Relaxed point defects in Nd3Sr13Ta8Al8O48 (F-43m)

Each is one defect in a periodic cell, named by the atoms that it adds and removes. Nearby atoms may have rearranged, and its site needn't be the most stable one. Unless it was free, the lattice is the bulk crystal's, which may come from another functional.

One O vacancy (Al8Nd3O47Sr13Ta8, net moment 1.9 μB), relaxed in r2SCAN:
79
Lattice="-7.7857 0 7.7857 0 -7.7857 7.7857 15.5714 15.5714 -15.5714" pbc="T T T"
Sr 15.55 11.663 -11.664
Sr 11.663 15.55 -11.664
O 13.588 11.709 -9.881
O 11.709 13.588 -9.881
O 11.635 9.743 -9.677
O 9.743 11.635 -9.677
O 9.655 9.655 -7.825
Sr 11.667 11.667 -7.797
O 13.614 7.807 -6.003
O 7.807 13.614 -6.003
O 11.703 9.742 -5.893
O 9.742 11.703 -5.893
Ta 5.841 5.841 -5.829
O 9.724 7.737 -5.754
O 7.737 9.724 -5.754
Ta 9.714 9.714 -5.845
O 11.629 5.799 -5.667
O 5.799 11.629 -5.667
Nd 3.885 3.885 -3.875
O 9.622 5.758 -3.916
Sr 7.772 7.772 -3.871
O 5.758 9.622 -3.916
O 5.939 5.939 -3.849
O 5.792 3.922 -2.122
O 3.922 5.792 -2.122
O 9.71 7.825 -1.981
O 7.825 9.71 -1.981
Al 1.944 1.944 -1.877
O 3.847 1.971 -1.889
O 1.971 3.847 -1.889
Al 5.833 5.833 -1.943
Ta 9.725 5.828 -1.943
Ta 5.828 9.725 -1.943
O 7.738 5.859 -1.783
O 5.859 7.738 -1.783
Sr 3.903 -0.005 0.004
O 5.915 2.057 0.033
Sr -0.005 3.903 0.004
Sr 3.873 3.873 -0.004
Sr 7.786 3.886 -0.014
O 5.679 5.679 -0.033
O 2.057 5.915 0.033
Sr 3.886 7.786 -0.014
Nd 0.053 0.053 0.072
Ta 1.914 1.914 1.7
O 5.825 0.026 1.845
O 0.026 5.825 1.845
Al 5.828 1.934 1.947
O 3.963 1.977 1.932
O 1.977 3.963 1.932
Al 1.934 5.828 1.947
Ta 5.825 5.825 1.946
O 1.893 -0.114 2.005
O -0.114 1.893 2.005
O 3.846 -2.014 2.116
O -2.014 3.846 2.116
Sr 3.808 0.041 3.829
Sr 0.041 3.808 3.829
Nd 3.757 3.757 3.777
O 1.846 -2.088 3.855
O -1.822 -1.822 3.915
Sr 0.04 0.04 3.855
O -2.088 1.846 3.855
O 2.062 2.062 3.941
Al -1.96 -1.96 5.819
Ta 1.924 -1.948 5.844
O 1.941 0.026 5.758
Ta -1.948 1.924 5.844
O 0.026 1.941 5.758
Al 1.937 1.937 5.812
O -0.048 -1.968 5.942
O -1.968 -0.048 5.942
O -1.893 -5.732 7.823
O -2.067 -2.067 7.759
O -5.732 -1.893 7.823
Sr -0.01 -0.01 7.78
Al -1.971 -5.848 9.731
Al -5.848 -1.971 9.731
O -5.723 -5.723 11.727
